Relaxed structures from a DFT study of an adlayer of atomic Co on Co/Si-terminated CoSi2(110)

They can include metastable forms and reference structures, such as a clean host or a free molecule. Learned potentials proposed many of the starting structures, and made any amorphous part.

A slab (Co42Si60, net moment 8.4 μB), relaxed in rev-vdW-DF2 with the first 54 atoms held:
102
Lattice="11.3475 0 0 -3.7825 10.6985 0 0 0 22.5" pbc="T T F"
Co 0 0 6
Si 6.935 0.446 6
Si 9.456 1.337 6
Co 5.043 1.783 6
Si 0.63 2.229 6
Si 3.152 3.12 6
Co -1.261 3.566 6
Si 5.674 4.012 6
Si 8.195 4.904 6
Co 3.783 5.349 6
Si -0.63 5.795 6
Si 1.891 6.687 6
Co -2.522 7.132 6
Si 4.413 7.578 6
Si 6.935 8.47 6
Co 2.522 8.915 6
Si -1.891 9.361 6
Si 0.63 10.253 6
Si 1.261 0.446 7.891
Co 8.195 0.892 7.891
Si 3.783 1.337 7.891
Si 6.304 2.229 7.891
Co 1.891 2.675 7.891
Si 8.826 3.12 7.891
Si 0 4.012 7.891
Co 6.935 4.458 7.891
Si 2.522 4.904 7.891
Si 5.043 5.795 7.891
Co 0.63 6.241 7.891
Si 7.565 6.687 7.891
Si -1.261 7.578 7.891
Co 5.674 8.024 7.891
Si 1.261 8.47 7.891
Si 3.782 9.361 7.891
Co -0.63 9.807 7.891
Si 6.304 10.253 7.891
Co 0 0 9.783
Si 6.935 0.446 9.783
Si 9.456 1.337 9.783
Co 5.043 1.783 9.783
Si 0.63 2.229 9.783
Si 3.152 3.12 9.783
Co -1.261 3.566 9.783
Si 5.674 4.012 9.783
Si 8.195 4.904 9.783
Co 3.783 5.349 9.783
Si -0.63 5.795 9.783
Si 1.891 6.687 9.783
Co -2.522 7.132 9.783
Si 4.413 7.578 9.783
Si 6.935 8.47 9.783
Co 2.522 8.915 9.783
Si -1.891 9.361 9.783
Si 0.63 10.253 9.783
Si 1.235 0.432 11.64
Si 3.835 1.364 11.63
Si 6.284 2.215 11.643
Si -0.025 3.998 11.632
Si 2.554 4.904 11.614
Si 4.992 5.779 11.619
Si 7.608 6.718 11.641
Si -1.245 7.588 11.58
Si 1.317 8.489 11.637
Si 3.754 9.367 11.633
Co 8.213 0.9 11.724
Co 1.902 2.673 11.705
Si 8.896 3.127 11.659
Co 6.949 4.466 11.723
Co 0.639 6.245 11.722
Co 5.661 8.021 11.719
Co -0.616 9.814 11.713
Si 6.364 10.292 11.661
Co 2.559 0.902 13.491
Co 7.598 2.668 13.54
Co 1.275 4.468 13.491
Si 8.315 4.998 13.526
Co 6.201 6.189 13.531
Co -2.424 7.263 13.466
Co 0.029 8.038 13.519
Si 6.975 8.488 13.54
Co 5.04 9.83 13.527
Co 0.077 0.006 13.628
Co 5.067 1.763 13.595
Co -1.196 3.584 13.622
Si 5.563 3.956 13.616
Co 3.731 5.332 13.559
Co 2.539 8.958 13.581
Si 9.531 1.353 13.708
Si 0.651 2.23 13.684
Si 1.917 6.715 13.693
Si 4.321 7.56 13.688
Si 0.688 10.273 13.661
Si 6.978 0.474 13.804
Si 3.147 3.109 13.763
Si -0.428 5.844 14.141
Si -1.585 9.502 14.285
Co 6.987 4.454 15.299
Co 5.782 7.916 15.374
Co 9.349 4.992 15.535
Co 7.683 6.622 15.46
Co 8.001 8.91 15.464
Co -1.473 7.391 15.615

A slab (Co42Si60, net moment 9.5 μB), relaxed in rev-vdW-DF2 with the first 54 atoms held:
102
Lattice="11.3475 0 0 -3.7825 10.6985 0 0 0 22.5" pbc="T T F"
Co 0 0 6
Si 6.935 0.446 6
Si 9.456 1.337 6
Co 5.043 1.783 6
Si 0.63 2.229 6
Si 3.152 3.12 6
Co -1.261 3.566 6
Si 5.674 4.012 6
Si 8.195 4.904 6
Co 3.783 5.349 6
Si -0.63 5.795 6
Si 1.891 6.687 6
Co -2.522 7.132 6
Si 4.413 7.578 6
Si 6.935 8.47 6
Co 2.522 8.915 6
Si -1.891 9.361 6
Si 0.63 10.253 6
Si 1.261 0.446 7.891
Co 8.195 0.892 7.891
Si 3.783 1.337 7.891
Si 6.304 2.229 7.891
Co 1.891 2.675 7.891
Si 8.826 3.12 7.891
Si 0 4.012 7.891
Co 6.935 4.458 7.891
Si 2.522 4.904 7.891
Si 5.043 5.795 7.891
Co 0.63 6.241 7.891
Si 7.565 6.687 7.891
Si -1.261 7.578 7.891
Co 5.674 8.024 7.891
Si 1.261 8.47 7.891
Si 3.782 9.361 7.891
Co -0.63 9.807 7.891
Si 6.304 10.253 7.891
Co 0 0 9.783
Si 6.935 0.446 9.783
Si 9.456 1.337 9.783
Co 5.043 1.783 9.783
Si 0.63 2.229 9.783
Si 3.152 3.12 9.783
Co -1.261 3.566 9.783
Si 5.674 4.012 9.783
Si 8.195 4.904 9.783
Co 3.783 5.349 9.783
Si -0.63 5.795 9.783
Si 1.891 6.687 9.783
Co -2.522 7.132 9.783
Si 4.413 7.578 9.783
Si 6.935 8.47 9.783
Co 2.522 8.915 9.783
Si -1.891 9.361 9.783
Si 0.63 10.253 9.783
Si 1.236 0.449 11.621
Si 3.817 1.361 11.609
Si 6.283 2.199 11.618
Si 8.876 3.12 11.648
Si -0.048 3.994 11.642
Si 2.535 4.904 11.601
Si 5.004 5.78 11.619
Si 7.569 6.671 11.584
Si -1.306 7.581 11.633
Si 1.282 8.479 11.611
Si 3.755 9.345 11.604
Co 8.235 0.875 11.737
Co 1.883 2.682 11.701
Co 6.976 4.465 11.746
Co 0.599 6.236 11.722
Co -0.649 9.804 11.725
Si 6.389 10.282 11.695
Co 5.716 8.026 11.754
Co 8.919 6.579 13.442
Co 2.585 0.951 13.476
Co 7.541 2.619 13.498
Co 1.28 4.457 13.495
Co 3.745 5.3 13.533
Co 6.226 6.171 13.546
Co -0.017 8.025 13.503
Si 7.227 8.362 13.545
Co 2.507 8.915 13.532
Co 4.955 9.763 13.515
Co 0.133 0.002 13.631
Co 5.042 1.775 13.574
Si 0.583 2.259 13.64
Co 10.043 3.675 13.594
Si 5.596 3.956 13.646
Si 1.921 6.7 13.643
Si 0.688 10.269 13.636
Si 6.918 0.43 13.744
Si 9.525 1.382 13.728
Si 4.306 7.507 13.677
Si 3.131 3.113 13.827
Si -1.623 9.55 14.174
Si 7.864 4.675 14.293
Si -0.304 5.846 14.278
Co 5.747 8.202 15.267
Co 7.665 6.831 15.49
Co -1.536 7.613 15.466
Co 6.091 10.487 15.47
Co 7.968 9.147 15.556
Co 9.441 5.307 15.687

A slab (Co42Si60, net moment 8.4 μB), relaxed in rev-vdW-DF2 with the first 54 atoms held:
102
Lattice="11.3475 0 0 -3.7825 10.6985 0 0 0 22.5" pbc="T T F"
Co 0 0 6
Si 6.935 0.446 6
Si 9.456 1.337 6
Co 5.043 1.783 6
Si 0.63 2.229 6
Si 3.152 3.12 6
Co -1.261 3.566 6
Si 5.674 4.012 6
Si 8.195 4.904 6
Co 3.783 5.349 6
Si -0.63 5.795 6
Si 1.891 6.687 6
Co -2.522 7.132 6
Si 4.413 7.578 6
Si 6.935 8.47 6
Co 2.522 8.915 6
Si -1.891 9.361 6
Si 0.63 10.253 6
Si 1.261 0.446 7.891
Co 8.195 0.892 7.891
Si 3.783 1.337 7.891
Si 6.304 2.229 7.891
Co 1.891 2.675 7.891
Si 8.826 3.12 7.891
Si 0 4.012 7.891
Co 6.935 4.458 7.891
Si 2.522 4.904 7.891
Si 5.043 5.795 7.891
Co 0.63 6.241 7.891
Si 7.565 6.687 7.891
Si -1.261 7.578 7.891
Co 5.674 8.024 7.891
Si 1.261 8.47 7.891
Si 3.782 9.361 7.891
Co -0.63 9.807 7.891
Si 6.304 10.253 7.891
Co 0 0 9.783
Si 6.935 0.446 9.783
Si 9.456 1.337 9.783
Co 5.043 1.783 9.783
Si 0.63 2.229 9.783
Si 3.152 3.12 9.783
Co -1.261 3.566 9.783
Si 5.674 4.012 9.783
Si 8.195 4.904 9.783
Co 3.783 5.349 9.783
Si -0.63 5.795 9.783
Si 1.891 6.687 9.783
Co -2.522 7.132 9.783
Si 4.413 7.578 9.783
Si 6.935 8.47 9.783
Co 2.522 8.915 9.783
Si -1.891 9.361 9.783
Si 0.63 10.253 9.783
Si 1.235 0.433 11.64
Si 3.835 1.365 11.63
Si 6.284 2.215 11.643
Si -0.026 3.998 11.632
Si 2.554 4.904 11.614
Si 4.992 5.779 11.619
Si 7.608 6.718 11.641
Si -1.245 7.588 11.581
Si 1.317 8.489 11.637
Si 3.754 9.367 11.632
Co 8.213 0.9 11.724
Co 1.903 2.674 11.705
Si 8.896 3.127 11.659
Co 6.949 4.466 11.723
Co 0.639 6.246 11.722
Co 5.662 8.021 11.719
Co -0.616 9.815 11.713
Si 6.364 10.292 11.661
Co 2.559 0.902 13.491
Co 7.598 2.668 13.539
Co 1.275 4.468 13.49
Si 8.315 4.998 13.526
Co 6.201 6.189 13.531
Co -2.424 7.264 13.467
Co 0.028 8.039 13.519
Si 6.975 8.488 13.539
Co 5.04 9.829 13.527
Co 0.077 0.006 13.628
Co 5.067 1.764 13.595
Co -1.196 3.584 13.622
Si 5.562 3.957 13.616
Co 3.73 5.332 13.559
Co 2.539 8.958 13.58
Si 9.531 1.352 13.707
Si 0.651 2.23 13.684
Si 1.916 6.715 13.693
Si 4.321 7.56 13.686
Si 0.688 10.273 13.661
Si 6.977 0.474 13.805
Si 3.147 3.108 13.764
Si -0.429 5.844 14.137
Si -1.583 9.504 14.288
Co 6.99 4.451 15.299
Co 5.78 7.918 15.374
Co 9.35 4.995 15.535
Co 7.681 6.621 15.462
Co 8.001 8.909 15.463
Co -1.473 7.391 15.616

A slab (Co42Si60, net moment 9.3 μB), relaxed in rev-vdW-DF2 with the first 54 atoms held:
102
Lattice="11.3475 0 0 -3.7825 10.6985 0 0 0 22.5" pbc="T T F"
Co 0 0 6
Si 6.935 0.446 6
Si 9.456 1.337 6
Co 5.043 1.783 6
Si 0.63 2.229 6
Si 3.152 3.12 6
Co -1.261 3.566 6
Si 5.674 4.012 6
Si 8.195 4.904 6
Co 3.783 5.349 6
Si -0.63 5.795 6
Si 1.891 6.687 6
Co -2.522 7.132 6
Si 4.413 7.578 6
Si 6.935 8.47 6
Co 2.522 8.915 6
Si -1.891 9.361 6
Si 0.63 10.253 6
Si 1.261 0.446 7.891
Co 8.195 0.892 7.891
Si 3.783 1.337 7.891
Si 6.304 2.229 7.891
Co 1.891 2.675 7.891
Si 8.826 3.12 7.891
Si 0 4.012 7.891
Co 6.935 4.458 7.891
Si 2.522 4.904 7.891
Si 5.043 5.795 7.891
Co 0.63 6.241 7.891
Si 7.565 6.687 7.891
Si -1.261 7.578 7.891
Co 5.674 8.024 7.891
Si 1.261 8.47 7.891
Si 3.782 9.361 7.891
Co -0.63 9.807 7.891
Si 6.304 10.253 7.891
Co 0 0 9.783
Si 6.935 0.446 9.783
Si 9.456 1.337 9.783
Co 5.043 1.783 9.783
Si 0.63 2.229 9.783
Si 3.152 3.12 9.783
Co -1.261 3.566 9.783
Si 5.674 4.012 9.783
Si 8.195 4.904 9.783
Co 3.783 5.349 9.783
Si -0.63 5.795 9.783
Si 1.891 6.687 9.783
Co -2.522 7.132 9.783
Si 4.413 7.578 9.783
Si 6.935 8.47 9.783
Co 2.522 8.915 9.783
Si -1.891 9.361 9.783
Si 0.63 10.253 9.783
Si 1.218 0.44 11.642
Si 3.822 1.365 11.629
Si 6.266 2.22 11.646
Si 8.865 3.119 11.629
Si -0.029 3.984 11.63
Si 2.545 4.914 11.634
Si 4.991 5.77 11.633
Si 7.559 6.693 11.589
Si -1.262 7.588 11.589
Si 1.309 8.481 11.625
Si 3.756 9.368 11.609
Si 6.347 10.274 11.644
Co 8.196 0.902 11.711
Co 1.889 2.679 11.71
Co 6.939 4.465 11.737
Co 0.621 6.243 11.742
Co 5.689 8.025 11.729
Co -0.646 9.803 11.726
Co -2.647 7.489 13.426
Co 2.539 0.915 13.492
Co 7.574 2.651 13.527
Co 1.265 4.427 13.529
Co 6.236 6.252 13.533
Co 0.047 8.079 13.528
Co 5.019 9.819 13.49
Co 5.053 1.786 13.595
Co -1.253 3.543 13.571
Si 8.253 5.016 13.567
Co 3.74 5.349 13.57
Si -0.746 5.846 13.574
Co 2.539 8.964 13.551
Co -3.738 10.579 13.601
Si 9.52 1.318 13.677
Si 0.595 2.173 13.679
Si 5.589 3.994 13.712
Si 4.343 7.576 13.666
Si 0.685 10.299 13.676
Si 6.959 0.473 13.8
Si 3.147 3.121 13.751
Si 1.939 6.73 13.751
Si 6.614 8.42 14.234
Si -1.61 9.522 14.235
Co 7.112 4.363 15.355
Co 0.534 6.006 15.38
Co 9.55 5.04 15.489
Co 7.79 6.586 15.488
Co -1.374 7.349 15.487
Co -3.142 8.887 15.675

A slab (Co45Si60, net moment 13.8 μB), relaxed in rev-vdW-DF2 with the first 54 atoms held:
105
Lattice="11.3475 0 0 -3.7825 10.6985 0 0 0 22.5" pbc="T T F"
Co 0 0 6
Si 6.935 0.446 6
Si 9.456 1.337 6
Co 5.043 1.783 6
Si 0.63 2.229 6
Si 3.152 3.12 6
Co -1.261 3.566 6
Si 5.674 4.012 6
Si 8.195 4.904 6
Co 3.783 5.349 6
Si -0.63 5.795 6
Si 1.891 6.687 6
Co -2.522 7.132 6
Si 4.413 7.578 6
Si 6.935 8.47 6
Co 2.522 8.915 6
Si -1.891 9.361 6
Si 0.63 10.253 6
Si 1.261 0.446 7.891
Co 8.195 0.892 7.891
Si 3.783 1.337 7.891
Si 6.304 2.229 7.891
Co 1.891 2.675 7.891
Si 8.826 3.12 7.891
Si 0 4.012 7.891
Co 6.935 4.458 7.891
Si 2.522 4.904 7.891
Si 5.043 5.795 7.891
Co 0.63 6.241 7.891
Si 7.565 6.687 7.891
Si -1.261 7.578 7.891
Co 5.674 8.024 7.891
Si 1.261 8.47 7.891
Si 3.782 9.361 7.891
Co -0.63 9.807 7.891
Si 6.304 10.253 7.891
Co 0 0 9.783
Si 6.935 0.446 9.783
Si 9.456 1.337 9.783
Co 5.043 1.783 9.783
Si 0.63 2.229 9.783
Si 3.152 3.12 9.783
Co -1.261 3.566 9.783
Si 5.674 4.012 9.783
Si 8.195 4.904 9.783
Co 3.783 5.349 9.783
Si -0.63 5.795 9.783
Si 1.891 6.687 9.783
Co -2.522 7.132 9.783
Si 4.413 7.578 9.783
Si 6.935 8.47 9.783
Co 2.522 8.915 9.783
Si -1.891 9.361 9.783
Si 0.63 10.253 9.783
Si 1.22 0.453 11.641
Si 3.827 1.348 11.631
Si 6.256 2.217 11.635
Si 8.869 3.109 11.64
Si -0.024 3.969 11.638
Si 2.557 4.909 11.619
Si 4.996 5.78 11.631
Si 7.577 6.692 11.617
Si -1.297 7.569 11.593
Si 1.33 8.492 11.639
Si 3.733 9.352 11.645
Si 6.334 10.294 11.641
Co 8.178 0.892 11.713
Co 1.905 2.674 11.715
Co 6.921 4.46 11.732
Co 0.648 6.229 11.702
Co 5.66 8.023 11.73
Co -0.616 9.811 11.755
Co 2.547 0.94 13.528
Co 7.527 2.645 13.517
Co 1.311 4.456 13.524
Si -0.647 5.729 13.524
Co 8.826 7.119 13.507
Co 0.047 7.975 13.457
Si 6.983 8.514 13.542
Co 5.005 9.832 13.512
Co -0.005 0.065 13.602
Co 5.043 1.769 13.585
Co -1.244 3.517 13.605
Si 8.238 4.876 13.556
Co 3.777 5.323 13.557
Co 6.228 6.224 13.569
Si -1.919 9.359 13.609
Si 9.429 1.334 13.743
Si 0.656 2.25 13.742
Si 3.167 3.121 13.746
Si 4.325 7.568 13.696
Co 2.49 8.947 13.659
Si 6.933 0.45 13.778
Si 5.617 3.972 13.811
Si 1.982 6.696 13.838
Si 0.633 10.286 13.877
Co 7.087 4.628 15.432
Co -1.885 5.443 15.393
Co 0.436 6.286 15.418
Co 5.758 8.178 15.372
Co 8.064 9.153 15.479
Co -1.024 10.138 15.527
Co 7.587 6.84 15.583
Co -1.387 7.768 15.57
Co 0.812 8.623 15.598

A slab (Co45Si60, net moment 13.3 μB), relaxed in rev-vdW-DF2 with the first 54 atoms held:
105
Lattice="11.3475 0 0 -3.7825 10.6985 0 0 0 22.5" pbc="T T F"
Co 0 0 6
Si 6.935 0.446 6
Si 9.456 1.337 6
Co 5.043 1.783 6
Si 0.63 2.229 6
Si 3.152 3.12 6
Co -1.261 3.566 6
Si 5.674 4.012 6
Si 8.195 4.904 6
Co 3.783 5.349 6
Si -0.63 5.795 6
Si 1.891 6.687 6
Co -2.522 7.132 6
Si 4.413 7.578 6
Si 6.935 8.47 6
Co 2.522 8.915 6
Si -1.891 9.361 6
Si 0.63 10.253 6
Si 1.261 0.446 7.891
Co 8.195 0.892 7.891
Si 3.783 1.337 7.891
Si 6.304 2.229 7.891
Co 1.891 2.675 7.891
Si 8.826 3.12 7.891
Si 0 4.012 7.891
Co 6.935 4.458 7.891
Si 2.522 4.904 7.891
Si 5.043 5.795 7.891
Co 0.63 6.241 7.891
Si 7.565 6.687 7.891
Si -1.261 7.578 7.891
Co 5.674 8.024 7.891
Si 1.261 8.47 7.891
Si 3.782 9.361 7.891
Co -0.63 9.807 7.891
Si 6.304 10.253 7.891
Co 0 0 9.783
Si 6.935 0.446 9.783
Si 9.456 1.337 9.783
Co 5.043 1.783 9.783
Si 0.63 2.229 9.783
Si 3.152 3.12 9.783
Co -1.261 3.566 9.783
Si 5.674 4.012 9.783
Si 8.195 4.904 9.783
Co 3.783 5.349 9.783
Si -0.63 5.795 9.783
Si 1.891 6.687 9.783
Co -2.522 7.132 9.783
Si 4.413 7.578 9.783
Si 6.935 8.47 9.783
Co 2.522 8.915 9.783
Si -1.891 9.361 9.783
Si 0.63 10.253 9.783
Si 1.236 0.45 11.616
Si 3.836 1.351 11.635
Si 6.266 2.21 11.634
Si -0.028 4.007 11.639
Si 2.561 4.906 11.614
Si 4.991 5.779 11.626
Si 7.611 6.676 11.631
Si -1.249 7.566 11.591
Si 1.312 8.496 11.636
Si 3.755 9.351 11.627
Si 6.327 10.273 11.616
Co 8.205 0.898 11.738
Co 1.901 2.668 11.728
Si 8.886 3.127 11.655
Co 6.912 4.451 11.723
Co 0.641 6.252 11.724
Co 5.677 8.016 11.734
Co -0.609 9.812 11.735
Co 2.567 0.925 13.533
Co 7.551 2.652 13.516
Co 1.297 4.47 13.488
Co 6.203 6.221 13.543
Co -2.39 7.047 13.495
Si 7.041 8.434 13.531
Co 5.008 9.824 13.539
Co 7.563 10.697 13.517
Co 5.045 1.763 13.586
Co -1.203 3.614 13.618
Si 8.21 4.878 13.562
Co 3.767 5.336 13.572
Co 0.067 8.018 13.55
Co 2.543 8.933 13.57
Si -1.909 9.316 13.552
Si 6.933 0.453 13.74
Si 3.163 3.128 13.736
Si 5.597 3.958 13.718
Si 1.962 6.705 13.659
Si 9.461 1.404 13.813
Si 0.646 2.262 13.78
Si 4.356 7.57 13.797
Si 0.685 10.258 13.816
Si -0.307 5.859 14.254
Co 6.936 4.674 15.405
Co 5.814 8.33 15.405
Co -0.906 9.936 15.443
Co 9.302 5.271 15.458
Co 7.595 6.855 15.522
Co -3.216 9.187 15.472
Co 1.039 0.754 15.567
Co -1.474 7.612 15.607
Co 6.309 10.653 15.572

A slab (Co45Si60, net moment 13.9 μB), relaxed in rev-vdW-DF2 with the first 54 atoms held:
105
Lattice="11.3475 0 0 -3.7825 10.6985 0 0 0 22.5" pbc="T T F"
Co 0 0 6
Si 6.935 0.446 6
Si 9.456 1.337 6
Co 5.043 1.783 6
Si 0.63 2.229 6
Si 3.152 3.12 6
Co -1.261 3.566 6
Si 5.674 4.012 6
Si 8.195 4.904 6
Co 3.783 5.349 6
Si -0.63 5.795 6
Si 1.891 6.687 6
Co -2.522 7.132 6
Si 4.413 7.578 6
Si 6.935 8.47 6
Co 2.522 8.915 6
Si -1.891 9.361 6
Si 0.63 10.253 6
Si 1.261 0.446 7.891
Co 8.195 0.892 7.891
Si 3.783 1.337 7.891
Si 6.304 2.229 7.891
Co 1.891 2.675 7.891
Si 8.826 3.12 7.891
Si 0 4.012 7.891
Co 6.935 4.458 7.891
Si 2.522 4.904 7.891
Si 5.043 5.795 7.891
Co 0.63 6.241 7.891
Si 7.565 6.687 7.891
Si -1.261 7.578 7.891
Co 5.674 8.024 7.891
Si 1.261 8.47 7.891
Si 3.782 9.361 7.891
Co -0.63 9.807 7.891
Si 6.304 10.253 7.891
Co 0 0 9.783
Si 6.935 0.446 9.783
Si 9.456 1.337 9.783
Co 5.043 1.783 9.783
Si 0.63 2.229 9.783
Si 3.152 3.12 9.783
Co -1.261 3.566 9.783
Si 5.674 4.012 9.783
Si 8.195 4.904 9.783
Co 3.783 5.349 9.783
Si -0.63 5.795 9.783
Si 1.891 6.687 9.783
Co -2.522 7.132 9.783
Si 4.413 7.578 9.783
Si 6.935 8.47 9.783
Co 2.522 8.915 9.783
Si -1.891 9.361 9.783
Si 0.63 10.253 9.783
Si 3.816 1.353 11.624
Si 6.263 2.21 11.617
Si 8.852 3.127 11.634
Si 2.558 4.902 11.627
Si 4.993 5.788 11.636
Si 7.572 6.677 11.604
Si -1.308 7.55 11.607
Si 1.329 8.502 11.635
Si 3.74 9.348 11.634
Si 6.322 10.281 11.621
Si 1.204 0.448 11.653
Co 8.178 0.888 11.704
Co 1.874 2.67 11.749
Si -0.051 3.98 11.657
Co 6.927 4.464 11.726
Co 0.662 6.242 11.712
Co 5.658 8.017 11.731
Co -0.631 9.81 11.746
Co 2.568 0.93 13.539
Co 7.527 2.661 13.49
Co 1.282 4.452 13.537
Si -0.668 5.748 13.512
Co 8.792 7.044 13.51
Co 0.041 8.008 13.465
Si 6.972 8.496 13.548
Co 4.991 9.823 13.5
Co 11.297 0.038 13.587
Co 5.044 1.799 13.572
Co 10.004 3.571 13.621
Co 3.789 5.315 13.575
Co 6.281 6.2 13.553
Si -1.949 9.306 13.567
Si 9.432 1.344 13.68
Si 5.632 3.984 13.687
Si 2.006 6.705 13.697
Co 2.525 8.942 13.652
Si 6.934 0.464 13.777
Si 0.576 2.274 13.821
Si 3.154 3.125 13.751
Si 4.375 7.561 13.766
Si 0.702 10.301 13.792
Si 7.948 4.764 14.206
Co 0.555 6.277 15.37
Co 5.85 8.156 15.427
Co -0.869 10.031 15.427
Co -1.708 5.438 15.468
Co 8.092 9.189 15.462
Co 1.129 0.753 15.563
Co 7.716 6.81 15.605
Co -1.357 7.739 15.565
Co 0.954 8.546 15.581

A slab (Co45Si60, net moment 14.1 μB), relaxed in rev-vdW-DF2 with the first 54 atoms held:
105
Lattice="11.3475 0 0 -3.7825 10.6985 0 0 0 22.5" pbc="T T F"
Co 0 0 6
Si 6.935 0.446 6
Si 9.456 1.337 6
Co 5.043 1.783 6
Si 0.63 2.229 6
Si 3.152 3.12 6
Co -1.261 3.566 6
Si 5.674 4.012 6
Si 8.195 4.904 6
Co 3.783 5.349 6
Si -0.63 5.795 6
Si 1.891 6.687 6
Co -2.522 7.132 6
Si 4.413 7.578 6
Si 6.935 8.47 6
Co 2.522 8.915 6
Si -1.891 9.361 6
Si 0.63 10.253 6
Si 1.261 0.446 7.891
Co 8.195 0.892 7.891
Si 3.783 1.337 7.891
Si 6.304 2.229 7.891
Co 1.891 2.675 7.891
Si 8.826 3.12 7.891
Si 0 4.012 7.891
Co 6.935 4.458 7.891
Si 2.522 4.904 7.891
Si 5.043 5.795 7.891
Co 0.63 6.241 7.891
Si 7.565 6.687 7.891
Si -1.261 7.578 7.891
Co 5.674 8.024 7.891
Si 1.261 8.47 7.891
Si 3.782 9.361 7.891
Co -0.63 9.807 7.891
Si 6.304 10.253 7.891
Co 0 0 9.783
Si 6.935 0.446 9.783
Si 9.456 1.337 9.783
Co 5.043 1.783 9.783
Si 0.63 2.229 9.783
Si 3.152 3.12 9.783
Co -1.261 3.566 9.783
Si 5.674 4.012 9.783
Si 8.195 4.904 9.783
Co 3.783 5.349 9.783
Si -0.63 5.795 9.783
Si 1.891 6.687 9.783
Co -2.522 7.132 9.783
Si 4.413 7.578 9.783
Si 6.935 8.47 9.783
Co 2.522 8.915 9.783
Si -1.891 9.361 9.783
Si 0.63 10.253 9.783
Si 3.826 1.364 11.608
Si 6.276 2.219 11.62
Si 8.876 3.11 11.641
Si -0.035 3.986 11.647
Si 2.542 4.899 11.626
Si 4.992 5.763 11.638
Si 7.562 6.701 11.604
Si -1.322 7.563 11.611
Si 1.317 8.492 11.62
Si 3.734 9.351 11.613
Si 6.32 10.253 11.628
Si 1.163 0.445 11.706
Co 8.184 0.891 11.706
Co 6.928 4.453 11.728
Co 5.663 8.005 11.724
Co -0.639 9.84 11.697
Co 1.87 2.651 11.758
Co 0.632 6.241 11.755
Co 0.015 8.1 13.441
Co 2.666 0.929 13.543
Co 7.551 2.641 13.521
Co 1.292 4.426 13.548
Co 8.733 7.166 13.51
Si -1.984 9.364 13.48
Co 4.965 9.777 13.472
Co 5.092 1.805 13.554
Co -1.232 3.527 13.604
Si 8.238 4.894 13.557
Co 3.748 5.338 13.569
Si -0.697 5.808 13.595
Co 6.251 6.247 13.552
Co 2.514 8.887 13.628
Si 9.436 1.33 13.691
Si 3.185 3.127 13.731
Si 4.339 7.546 13.657
Si 0.774 10.312 13.725
Co 7.415 10.597 13.673
Si 6.945 0.438 13.778
Si 0.614 2.172 13.787
Si 5.611 4 13.755
Si 1.905 6.668 13.873
Si 6.621 8.406 14.213
Co -0.699 9.754 15.317
Co 7.078 4.504 15.409
Co 1.28 0.608 15.466
Co 9.464 5.177 15.469
Co 0.5 5.794 15.512
Co -1.237 7.446 15.541
Co -2.99 9.036 15.462
Co 7.723 6.719 15.619
Co 1.031 8.107 15.59

A slab (Co48Si60, net moment 19.8 μB), relaxed in rev-vdW-DF2 with the first 54 atoms held:
108
Lattice="11.3475 0 0 -3.7825 10.6985 0 0 0 22.5" pbc="T T F"
Co 0 0 6
Si 6.935 0.446 6
Si 9.456 1.337 6
Co 5.043 1.783 6
Si 0.63 2.229 6
Si 3.152 3.12 6
Co -1.261 3.566 6
Si 5.674 4.012 6
Si 8.195 4.904 6
Co 3.783 5.349 6
Si -0.63 5.795 6
Si 1.891 6.687 6
Co -2.522 7.132 6
Si 4.413 7.578 6
Si 6.935 8.47 6
Co 2.522 8.915 6
Si -1.891 9.361 6
Si 0.63 10.253 6
Si 1.261 0.446 7.891
Co 8.195 0.892 7.891
Si 3.783 1.337 7.891
Si 6.304 2.229 7.891
Co 1.891 2.675 7.891
Si 8.826 3.12 7.891
Si 0 4.012 7.891
Co 6.935 4.458 7.891
Si 2.522 4.904 7.891
Si 5.043 5.795 7.891
Co 0.63 6.241 7.891
Si 7.565 6.687 7.891
Si -1.261 7.578 7.891
Co 5.674 8.024 7.891
Si 1.261 8.47 7.891
Si 3.782 9.361 7.891
Co -0.63 9.807 7.891
Si 6.304 10.253 7.891
Co 0 0 9.783
Si 6.935 0.446 9.783
Si 9.456 1.337 9.783
Co 5.043 1.783 9.783
Si 0.63 2.229 9.783
Si 3.152 3.12 9.783
Co -1.261 3.566 9.783
Si 5.674 4.012 9.783
Si 8.195 4.904 9.783
Co 3.783 5.349 9.783
Si -0.63 5.795 9.783
Si 1.891 6.687 9.783
Co -2.522 7.132 9.783
Si 4.413 7.578 9.783
Si 6.935 8.47 9.783
Co 2.522 8.915 9.783
Si -1.891 9.361 9.783
Si 0.63 10.253 9.783
Si 1.229 0.43 11.627
Si 3.798 1.34 11.639
Si 6.244 2.196 11.636
Si 8.807 3.12 11.591
Si -0.055 4.007 11.639
Si 2.566 4.904 11.605
Si 4.992 5.792 11.631
Si 7.544 6.668 11.586
Si -1.315 7.537 11.62
Si 1.321 8.504 11.634
Si 6.325 10.259 11.619
Co 8.176 0.881 11.734
Co 6.911 4.454 11.732
Co 0.674 6.242 11.698
Si 3.723 9.344 11.65
Co 1.872 2.675 11.751
Co 5.648 8.015 11.755
Co -0.639 9.799 11.783
Co 7.481 2.662 13.529
Co 9.905 3.63 13.517
Co 1.367 4.516 13.532
Si -0.651 5.749 13.524
Co 8.753 6.903 13.485
Co 0.072 7.976 13.463
Co 4.985 9.806 13.532
Co 7.568 10.683 13.539
Co 2.505 0.928 13.588
Co 4.995 1.769 13.588
Si 0.508 2.277 13.586
Co 3.791 5.327 13.556
Co 6.244 6.186 13.571
Si 7 8.431 13.619
Si -1.957 9.226 13.62
Si 9.43 1.351 13.659
Si 5.591 3.966 13.673
Co 2.49 8.957 13.652
Si 6.893 0.455 13.752
Si 3.136 3.115 13.797
Si 2.007 6.725 13.788
Si 4.367 7.564 13.806
Si 0.6 10.282 13.905
Si 7.818 4.726 14.432
Co 0.489 6.261 15.394
Co 0.141 3.688 15.457
Co -1.708 5.286 15.492
Co -1.406 7.722 15.5
Co 5.762 8.392 15.472
Co 9.928 0.096 15.554
Co 0.634 1.181 15.594
Co 9.52 2.581 15.632
Co 7.703 6.95 15.61
Co 0.742 8.694 15.633
Co 8.021 9.318 15.624
Co -1.157 10.162 15.557
